Relaxed structures from a DFT study of Ge on Ga's site at the threading mixed (a+c) dislocation in GaN (P63mc)

They can include metastable forms and reference structures, such as a clean host or a free molecule. Learned potentials proposed many of the starting structures, and made any amorphous part.

The defect in the dipole's cell (Ga335GeN336, charge -1), relaxed in r2SCAN:
672
Lattice="19.2073 -19.3712 2.4399 18.9034 19.3712 -3.2153 0 0 10.3674" pbc="T T T"
N 13.828 11.936 -2.005
N 21.728 9.212 -1.759
N 17.015 11.964 -1.784
N 23.361 11.993 -1.773
N 20.208 11.974 -1.714
N 15.694 14.807 -1.684
N 18.825 14.755 -1.596
N 21.97 14.759 -1.601
Ga 28.047 7.449 -1.522
Ga 13.73 10.09 -1.464
Ga 26.461 10.163 -1.371
N 20.657 17.538 -1.39
N 17.488 17.567 -1.382
Ga 15.318 7.261 -1.337
Ga 26.617 4.72 -1.16
Ga 24.919 7.425 -1.21
Ga 16.926 10.095 -1.213
Ga 23.315 10.157 -1.166
Ga 15.405 12.924 -1.211
Ga 24.957 12.916 -1.169
Ga 18.561 7.338 -1.116
Ga 21.765 7.386 -1.08
Ga 20.137 10.125 -1.115
Ga 18.619 12.89 -1.067
Ga 21.804 12.905 -1.055
Ga 23.501 4.654 -0.963
Ga 28.577 2.089 -0.861
Ga 20.331 4.61 -0.921
Ga 17.265 15.685 -0.919
Ga 20.418 15.671 -0.89
Ga 25.421 1.936 -0.757
Ga 22.275 1.871 -0.674
Ga 19.104 18.451 -0.671
Ga 35.333 0.962 -0.609
Ga 32.188 1.243 -0.64
Ga 19.122 1.823 -0.643
N 32.57 4.779 -0.384
N 7.086 4.65 -0.263
Ga 12.843 0.54 -0.123
Ga 34.164 3.768 -0.121
N 10.36 4.58 -0.088
Ga 9.882 0.846 0.045
N 8.87 7.409 -0.04
Ga 3.575 0.923 0.075
Ga 6.737 0.918 0.059
N 10.545 10.22 0.148
N 29.555 4.802 0.242
Ga 16.775 -3.8 0.302
Ga 5.449 3.703 0.28
N 12.128 7.316 0.266
Ga 8.658 3.672 0.351
N 13.738 4.396 0.441
N 27.985 7.474 0.418
N 31.999 -4.679 0.508
Ga 7.216 6.483 0.468
N 13.761 10.121 0.514
Ga 11.93 3.578 0.581
N 15.345 7.256 0.636
N 26.415 10.186 0.573
N 12.201 -4.772 0.725
Ga 31.187 4.073 0.701
Ga 10.43 6.42 0.672
N 24.895 7.422 0.735
Ga 15.396 -6.59 0.824
N 26.589 4.698 0.782
N 18.574 7.322 0.846
N 16.941 10.102 0.753
N 20.132 10.13 0.842
N 23.29 10.168 0.784
N 15.418 12.942 0.769
N 24.91 12.949 0.78
N 10.649 -7.437 0.883
Ga 31.439 -6.396 0.939
N 17.122 4.495 0.935
Ga 29.61 6.604 0.868
N 21.763 7.376 0.873
Ga 12.09 9.199 0.933
N 18.608 12.911 0.895
N 21.774 12.929 0.898
N 20.352 4.58 1.038
N 23.508 4.632 0.987
N 17.228 15.724 1.045
N 33.51 -1.708 1.055
N 28.63 2.016 1.091
Ga 13.679 6.284 1.061
Ga 28.026 9.273 1.055
N 20.375 15.707 1.066
N 7.563 -7.386 1.242
Ga 13.842 -4.06 1.182
N 25.452 1.9 1.2
Ga 13.77 11.964 1.226
Ga 12.28 -6.585 1.332
N 9.234 -4.666 1.274
N 30.285 -0.527 1.335
N 32.233 1.313 1.302
N 15.991 1.643 1.346
N 19.144 1.781 1.315
N 22.3 1.841 1.282
Ga 26.506 6.535 1.295
Ga 15.308 9.139 1.26
Ga 24.89 9.249 1.343
N 19.067 18.494 1.284
Ga 33.307 -3.626 1.391
N 35.36 1.013 1.351
Ga 28.194 3.84 1.366
Ga 16.964 6.385 1.43
Ga 18.532 9.187 1.445
Ga 16.978 11.96 1.431
Ga 10.7 -9.242 1.494
N 6.183 -4.607 1.514
N 24.182 -0.91 1.544
N 27.285 -0.794 1.475
Ga 23.374 6.483 1.509
Ga 21.732 9.222 1.472
Ga 20.188 11.969 1.513
Ga 23.36 11.99 1.462
N 11.199 -1.983 1.567
N 21.039 -0.96 1.616
Ga 15.575 3.518 1.58
Ga 25.124 3.748 1.641
Ga 20.196 6.445 1.555
Ga 18.774 14.737 1.638
Ga 21.941 14.746 1.633
Ga 15.599 14.775 1.551
N 29.25 -3.468 1.699
N 8.065 -1.846 1.698
N 14.747 -1.364 1.697
N 17.874 -1.054 1.702
Ga 18.798 3.65 1.736
Ga 21.986 3.701 1.743
Ga 9.174 -6.504 1.784
N 26.124 -3.66 1.84
N 4.913 -1.828 1.785
Ga 35.151 -0.875 1.788
N 12.822 0.573 1.807
N 34.143 3.852 1.814
Ga 17.459 17.534 1.844
Ga 20.626 17.515 1.838
Ga 10.836 -3.822 1.854
N 22.967 -3.707 1.876
Ga 32.096 -0.638 1.856
Ga 27.112 1.063 1.9
N 19.836 -3.749 1.985
N 3.604 0.947 2.031
N 6.762 0.945 2.013
N 9.895 0.887 1.997
Ga 20.781 0.913 2.042
Ga 23.938 0.958 1.979
Ga 30.334 1.42 1.951
N 23.074 -14.722 2.136
N 24.803 -6.465 2.114
Ga 7.782 -3.705 2.148
Ga 28.963 -1.665 2.121
Ga 17.648 0.833 2.088
Ga 33.838 1.994 2.123
N 19.901 -14.726 2.2
N 23.267 -9.229 2.244
N 21.609 -6.492 2.154
N 16.751 -3.882 2.237
Ga 25.826 -1.781 2.248
Ga 14.644 0.58 2.246
N 5.476 3.726 2.238
N 21.631 -11.984 2.269
N 24.832 -11.963 2.257
N 20.089 -9.253 2.346
N 26.492 -9.192 2.314
N 28.069 -6.408 2.258
Ga 4.661 -3.688 2.282
Ga 22.674 -1.837 2.316
N 8.688 3.706 2.314
N 16.782 -14.667 2.386
N 18.474 -11.976 2.429
N 18.464 -6.542 2.353
Ga 19.525 -1.883 2.406
Ga 12.871 -1.396 2.406
Ga 9.708 -0.998 2.396
N 7.24 6.499 2.429
Ga 27.87 -4.464 2.541
Ga 16.373 -2.036 2.519
Ga 3.364 -0.919 2.519
Ga 6.531 -0.925 2.471
N 11.958 3.602 2.537
N 31.072 3.775 2.514
Ga 19.612 -18.454 2.552
N 16.937 -9.261 2.61
Ga 21.453 -4.625 2.644
Ga 24.606 -4.582 2.574
N 10.466 6.438 2.638
Ga 21.479 -15.683 2.738
N 15.338 -11.941 2.747
Ga 11.559 1.706 2.727
Ga 8.386 1.826 2.743
Ga 5.218 1.858 2.732
Ga 18.336 -15.685 2.847
Ga 23.232 -7.37 2.807
N 15.337 -6.563 2.762
Ga 18.367 -4.688 2.834
Ga 2.05 1.848 2.756
N 29.548 6.546 2.805
Ga 20.064 -12.923 2.943
Ga 23.227 -12.902 2.858
Ga 21.697 -10.154 2.927
Ga 24.88 -10.114 2.904
Ga 20.081 -7.414 2.928
Ga 26.45 -7.303 2.856
N 31.431 -6.379 2.904
Ga 32.677 4.683 2.862
N 12.123 9.202 2.905
N 13.79 -9.242 3.005
N 13.722 -3.777 3
Ga 7.104 4.627 2.959
N 13.736 6.297 3.039
N 27.976 9.246 2.995
Ga 18.552 -10.169 3.11
Ga 28.094 -10.093 3.055
Ga 10.361 4.541 3.125
Ga 16.938 -12.896 3.176
N 12.209 -11.896 3.19
Ga 16.965 -7.445 3.223
Ga 29.695 -7.255 3.202
N 26.451 6.494 3.238
Ga 8.856 7.401 3.176
N 15.332 9.152 3.228
N 13.759 12.028 3.193
N 12.217 -6.526 3.271
Ga 15.309 -4.725 3.32
N 33.298 -3.547 3.34
N 28.097 3.752 3.304
N 24.861 9.235 3.289
Ga 15.415 -10.149 3.441
N 10.643 -9.206 3.436
N 16.987 6.371 3.394
N 18.545 9.186 3.405
N 21.725 9.214 3.425
Ga 10.499 10.229 3.36
N 16.992 11.98 3.398
N 23.356 11.995 3.411
N 15.533 3.52 3.526
Ga 29.701 4.746 3.486
N 20.186 6.425 3.511
N 23.34 6.454 3.459
Ga 12.082 7.306 3.476
N 20.198 11.979 3.47
N 15.545 14.826 3.514
Ga 13.833 -12.81 3.588
N 25.06 3.698 3.586
N 18.774 14.761 3.596
N 21.952 14.761 3.586
Ga 13.841 -7.449 3.665
N 9.113 -6.461 3.727
Ga 31.799 -4.658 3.719
N 35.127 -0.83 3.744
N 18.761 3.62 3.694
N 21.937 3.66 3.697
Ga 13.765 4.421 3.673
Ga 28.047 7.449 3.662
Ga 13.703 10.14 3.73
N 10.738 -3.737 3.788
N 32.09 -0.616 3.797
Ga 15.309 7.278 3.848
Ga 26.46 10.163 3.813
N 20.647 17.537 3.794
N 17.468 17.564 3.801
Ga 12.27 -10.111 3.863
N 23.875 0.908 3.935
N 27.053 1.011 3.857
N 30.278 1.331 3.89
Ga 12.352 -4.728 3.971
N 17.6 0.791 4.037
N 20.726 0.864 3.995
Ga 26.618 4.718 4.023
Ga 24.918 7.425 3.973
Ga 16.918 10.106 3.973
Ga 23.313 10.158 4.018
Ga 15.381 12.932 3.991
Ga 24.954 12.916 4.015
Ga 10.715 -7.418 4.128
N 7.714 -3.655 4.094
N 28.905 -1.708 4.094
N 33.838 2.071 4.073
Ga 17.082 4.549 4.148
Ga 18.557 7.343 4.068
Ga 21.763 7.387 4.103
Ga 20.133 10.128 4.07
Ga 18.605 12.893 4.122
Ga 21.797 12.906 4.13
N 4.607 -3.647 4.232
N 25.769 -1.835 4.204
N 14.605 0.551 4.179
Ga 23.502 4.653 4.22
N 22.615 -1.889 4.269
Ga 33.487 -1.751 4.29
N 12.816 -1.323 4.341
Ga 28.584 2.085 4.324
Ga 20.33 4.611 4.263
Ga 17.191 15.688 4.267
Ga 20.392 15.672 4.295
N 19.469 -1.94 4.36
N 6.474 -0.877 4.427
N 9.649 -0.946 4.355
Ga 25.427 1.929 4.425
N 19.64 -18.421 4.509
Ga 7.588 -7.387 4.484
Ga 9.264 -4.691 4.519
N 24.557 -4.632 4.529
N 27.79 -4.568 4.515
N 16.368 -2.116 4.469
N 3.316 -0.877 4.473
Ga 32.19 1.231 4.539
Ga 19.122 1.824 4.541
Ga 22.277 1.87 4.51
Ga 19.092 18.447 4.514
N 21.393 -4.672 4.593
Ga 30.291 -0.538 4.588
Ga 35.336 0.96 4.575
Ga 15.972 1.719 4.568
N 21.5 -15.66 4.692
Ga 27.283 -0.77 4.705
N 11.497 1.79 4.684
N 2.005 1.889 4.709
N 5.176 1.898 4.687
N 8.348 1.874 4.699
N 18.345 -15.651 4.797
N 23.237 -12.888 4.813
N 23.201 -7.393 4.763
N 26.441 -7.336 4.823
N 18.284 -4.748 4.778
Ga 6.173 -4.622 4.751
Ga 11.147 -2.071 4.801
Ga 21.023 -0.923 4.844
Ga 24.171 -0.881 4.776
N 32.572 4.78 4.799
N 20.057 -12.907 4.893
N 21.68 -10.155 4.878
N 24.883 -10.116 4.863
N 20.03 -7.438 4.875
Ga 8.034 -1.88 4.925
Ga 14.722 -1.282 4.935
Ga 17.859 -0.993 4.924
N 7.087 4.652 4.921
N 28.121 -10.095 5.023
Ga 4.883 -1.85 5.014
N 16.911 -12.872 5.118
N 18.514 -10.17 5.055
Ga 22.956 -3.676 5.104
Ga 26.119 -3.629 5.06
Ga 12.843 0.541 5.061
Ga 34.163 3.766 5.062
N 10.36 4.583 5.096
N 8.872 7.414 5.144
N 16.892 -7.477 5.165
N 29.743 -7.257 5.178
Ga 19.829 -3.71 5.219
Ga 29.155 -3.382 5.15
Ga 9.882 0.846 5.229
Ga 6.738 0.918 5.243
Ga 18.092 -17.516 5.262
Ga 24.786 -6.427 5.342
N 15.187 -4.818 5.256
Ga 3.576 0.924 5.26
N 10.546 10.239 5.335
Ga 19.953 -14.761 5.435
Ga 23.109 -14.747 5.365
N 15.359 -10.164 5.382
Ga 21.61 -6.464 5.386
N 29.555 4.806 5.423
N 13.77 -12.843 5.527
Ga 21.661 -11.992 5.502
Ga 24.842 -11.967 5.483
Ga 23.273 -9.214 5.473
Ga 26.477 -9.174 5.534
Ga 28.024 -6.353 5.48
N 31.54 -4.45 5.548
Ga 16.775 -3.799 5.485
Ga 5.45 3.704 5.463
Ga 8.658 3.673 5.535
N 12.128 7.324 5.45
Ga 16.855 -14.72 5.626
Ga 20.117 -9.243 5.582
N 13.764 -7.483 5.605
Ga 18.487 -6.513 5.593
N 13.736 4.4 5.624
N 27.984 7.476 5.602
Ga 18.526 -11.995 5.668
Ga 7.218 6.485 5.652
N 13.749 10.158 5.695
N 12.207 -10.138 5.802
Ga 11.93 3.58 5.765
N 15.34 7.268 5.818
N 26.414 10.187 5.757
Ga 16.985 -9.272 5.852
N 12.2 -4.773 5.909
Ga 31.188 4.08 5.882
Ga 10.431 6.424 5.855
N 24.893 7.425 5.919
N 16.937 10.111 5.936
Ga 15.405 -11.977 5.989
Ga 15.395 -6.59 6.008
N 26.587 4.703 5.964
N 18.572 7.325 6.029
N 20.13 10.133 6.026
N 23.289 10.17 5.967
N 24.909 12.95 5.963
N 15.415 12.955 5.956
N 10.648 -7.437 6.067
Ga 31.333 -6.277 6.126
N 17.12 4.499 6.117
Ga 29.611 6.606 6.052
N 21.76 7.379 6.056
Ga 12.094 9.212 6.115
N 18.603 12.913 6.08
N 21.772 12.93 6.082
Ga 13.847 -9.274 6.249
N 33.478 -1.707 6.248
N 20.35 4.582 6.222
N 23.505 4.636 6.17
Ga 13.679 6.289 6.244
Ga 28.026 9.275 6.239
N 17.18 15.725 6.22
N 20.36 15.707 6.248
N 28.626 2.027 6.273
Ga 12.278 -11.936 6.433
N 7.561 -7.386 6.426
Ga 13.842 -4.06 6.365
N 25.442 1.911 6.379
Ga 15.299 9.157 6.437
Ga 13.738 12.039 6.399
Ga 12.28 -6.585 6.516
N 9.232 -4.666 6.458
N 30.268 -0.512 6.514
N 35.354 1.01 6.535
N 32.228 1.325 6.48
N 15.99 1.644 6.529
N 19.143 1.783 6.498
N 22.297 1.843 6.465
Ga 28.192 3.85 6.548
Ga 26.505 6.539 6.479
Ga 24.889 9.251 6.526
N 19.059 18.491 6.468
Ga 33.097 -3.606 6.562
N 27.26 -0.764 6.642
Ga 16.961 6.39 6.612
Ga 18.529 9.191 6.628
Ga 16.97 11.969 6.619
Ga 23.358 11.992 6.646
Ga 10.699 -9.242 6.678
N 6.176 -4.606 6.698
N 24.174 -0.906 6.727
Ga 20.194 6.447 6.738
Ga 23.372 6.486 6.693
Ga 21.73 9.224 6.656
Ga 20.184 11.973 6.697
Ga 15.513 14.785 6.727
N 11.198 -1.984 6.751
N 21.035 -0.958 6.799
Ga 15.575 3.519 6.764
Ga 25.119 3.755 6.824
Ga 18.746 14.743 6.813
Ga 21.932 14.747 6.814
N 8.063 -1.847 6.882
N 14.747 -1.364 6.88
N 17.873 -1.053 6.885
Ga 18.797 3.652 6.919
Ga 21.984 3.703 6.926
Ga 9.173 -6.504 6.968
Ga 10.834 -3.822 7.037
N 26.087 -3.659 7.011
N 29.104 -3.388 6.969
N 4.908 -1.829 6.969
Ga 35.133 -0.878 6.972
Ga 32.078 -0.617 7.044
N 12.821 0.572 6.99
N 34.142 3.853 6.997
Ga 17.446 17.529 7.025
Ga 20.619 17.515 7.021
N 22.955 -3.706 7.057
Ga 27.098 1.083 7.08
Ga 30.331 1.444 7.135
N 18.049 -17.465 7.217
N 19.832 -3.748 7.168
N 3.601 0.946 7.215
N 6.761 0.944 7.197
N 9.894 0.886 7.18
Ga 20.779 0.914 7.225
Ga 23.934 0.962 7.163
N 23.074 -14.721 7.32
N 21.607 -6.493 7.338
N 24.799 -6.464 7.301
Ga 7.778 -3.706 7.332
Ga 28.921 -1.585 7.35
Ga 17.647 0.834 7.271
Ga 33.835 1.997 7.306
N 19.902 -14.726 7.384
N 24.832 -11.963 7.441
N 23.266 -9.23 7.427
N 28.06 -6.395 7.445
N 16.749 -3.882 7.421
Ga 25.819 -1.777 7.426
Ga 14.643 0.581 7.43
N 5.475 3.725 7.421
N 21.631 -11.984 7.453
N 20.089 -9.254 7.529
N 26.492 -9.19 7.497
N 18.463 -6.542 7.536
Ga 4.651 -3.689 7.466
Ga 22.669 -1.836 7.499
N 8.687 3.704 7.497
N 16.782 -14.668 7.57
N 18.474 -11.976 7.613
Ga 19.522 -1.883 7.589
Ga 12.87 -1.396 7.589
Ga 9.706 -0.999 7.58
N 7.24 6.498 7.612
Ga 19.615 -18.453 7.737
Ga 16.372 -2.036 7.703
Ga 3.358 -0.92 7.703
Ga 6.528 -0.926 7.655
N 11.958 3.6 7.721
N 31.07 3.778 7.694
N 16.937 -9.261 7.794
Ga 21.446 -4.625 7.828
Ga 24.586 -4.581 7.762
Ga 27.799 -4.468 7.764
N 10.465 6.433 7.821
Ga 21.48 -15.683 7.922
N 15.339 -11.94 7.931
N 15.336 -6.562 7.946
Ga 11.559 1.704 7.91
Ga 2.047 1.847 7.939
Ga 8.385 1.825 7.926
Ga 5.216 1.857 7.915
Ga 18.337 -15.685 8.031
Ga 23.228 -12.902 8.042
Ga 23.23 -7.371 7.992
Ga 26.45 -7.305 8.043
Ga 18.364 -4.688 8.018
Ga 32.677 4.682 8.046
N 29.549 6.546 7.989
Ga 20.064 -12.923 8.127
Ga 21.697 -10.155 8.111
Ga 24.881 -10.113 8.088
Ga 20.08 -7.415 8.112
N 31.422 -6.248 8.113
Ga 7.104 4.626 8.142
N 12.128 9.186 8.089
Ga 28.098 -10.084 8.239
N 13.79 -9.242 8.189
N 13.721 -3.777 8.183
N 13.738 6.289 8.223
N 27.977 9.247 8.179
Ga 18.551 -10.17 8.294
Ga 10.36 4.538 8.308
Ga 16.938 -12.897 8.359
N 12.209 -11.895 8.374
Ga 16.964 -7.445 8.407
Ga 29.723 -7.22 8.386
N 26.451 6.496 8.422
Ga 8.857 7.399 8.358
N 15.354 9.121 8.407
N 12.217 -6.526 8.455
Ga 15.308 -4.725 8.504
N 33.144 -3.556 8.543
N 28.096 3.758 8.486
N 24.863 9.235 8.472
Ga 10.506 10.221 8.538
Ga 15.415 -10.149 8.625
N 10.643 -9.206 8.619
N 16.995 6.361 8.577
N 23.341 6.455 8.642
N 18.553 9.179 8.588
N 15.534 3.517 8.71
Ga 29.701 4.747 8.671
N 20.189 6.422 8.695
Ga 12.081 7.295 8.658
Ga 13.835 -12.808 8.772
Ga 13.841 -7.449 8.849
N 25.057 3.703 8.77
N 9.113 -6.461 8.911
N 35.117 -0.829 8.926
N 18.763 3.617 8.878
N 21.937 3.661 8.88
Ga 13.765 4.415 8.856
Ga 12.271 -10.11 9.047
N 10.737 -3.737 8.972
N 32.078 -0.595 8.983
N 27.04 1.026 9.04
N 23.871 0.912 9.119
N 30.278 1.353 9.077
Ga 12.351 -4.728 9.155
Ge 31.452 -4.35 9.155
N 17.599 0.79 9.221
N 20.724 0.864 9.178
Ga 10.715 -7.418 9.311
N 7.712 -3.655 9.277
N 28.861 -1.634 9.291
N 33.837 2.076 9.257
Ga 17.086 4.544 9.332
N 4.601 -3.648 9.416
N 25.759 -1.828 9.385
N 14.605 0.55 9.363
N 19.467 -1.94 9.544
N 22.61 -1.889 9.453
Ga 33.468 -1.74 9.466
N 12.815 -1.324 9.524
N 9.648 -0.946 9.539
N 6.472 -0.878 9.61
N 19.636 -18.425 9.693
Ga 7.588 -7.386 9.667
Ga 9.262 -4.691 9.702
N 24.55 -4.626 9.718
N 27.742 -4.559 9.72
N 16.367 -2.117 9.653
N 3.312 -0.878 9.657
N 21.39 -4.672 9.778
Ga 30.28 -0.518 9.779
Ga 15.972 1.717 9.752
N 21.499 -15.661 9.876
N 23.204 -7.393 9.947
Ga 6.17 -4.621 9.934
Ga 27.262 -0.753 9.901
N 11.496 1.789 9.868
N 2.003 1.888 9.893
N 5.174 1.897 9.87
N 8.347 1.873 9.883
N 18.344 -15.653 9.981
N 23.237 -12.889 9.996
N 24.885 -10.117 10.047
N 26.449 -7.338 10.009
N 18.283 -4.748 9.962
Ga 11.146 -2.071 9.985
Ga 21.021 -0.923 10.028
Ga 24.165 -0.879 9.957
N 20.057 -12.908 10.076
N 21.68 -10.155 10.062
N 20.031 -7.438 10.059
Ga 29.254 -3.417 10.148
Ga 8.032 -1.88 10.109
Ga 14.721 -1.283 10.119
Ga 17.858 -0.993 10.108
N 18.515 -10.17 10.238
N 28.125 -10.096 10.207
Ga 4.88 -1.85 10.198
N 16.911 -12.872 10.301
N 16.893 -7.477 10.349
Ga 22.952 -3.675 10.29
Ga 26.115 -3.621 10.254
Ga 18.088 -17.518 10.446
N 29.773 -7.259 10.365
N 15.187 -4.818 10.44
Ga 19.827 -3.71 10.403
Ga 23.108 -14.747 10.549
Ga 24.792 -6.425 10.522
Ga 19.952 -14.762 10.618
N 15.359 -10.165 10.566
Ga 21.611 -6.464 10.569
N 13.77 -12.843 10.711
Ga 21.661 -11.992 10.686
Ga 24.842 -11.967 10.666
Ga 23.275 -9.213 10.657
Ga 26.48 -9.173 10.719
Ga 28.037 -6.346 10.659
Ga 16.855 -14.72 10.81
Ga 20.117 -9.243 10.766
N 13.764 -7.483 10.789
Ga 18.487 -6.514 10.777
Ga 18.526 -11.995 10.852
N 12.208 -10.138 10.986
Ga 16.985 -9.272 11.036
Ga 15.405 -11.978 11.173
Ga 13.848 -9.274 11.433
Ga 12.278 -11.936 11.617
N 18.047 -17.465 12.4
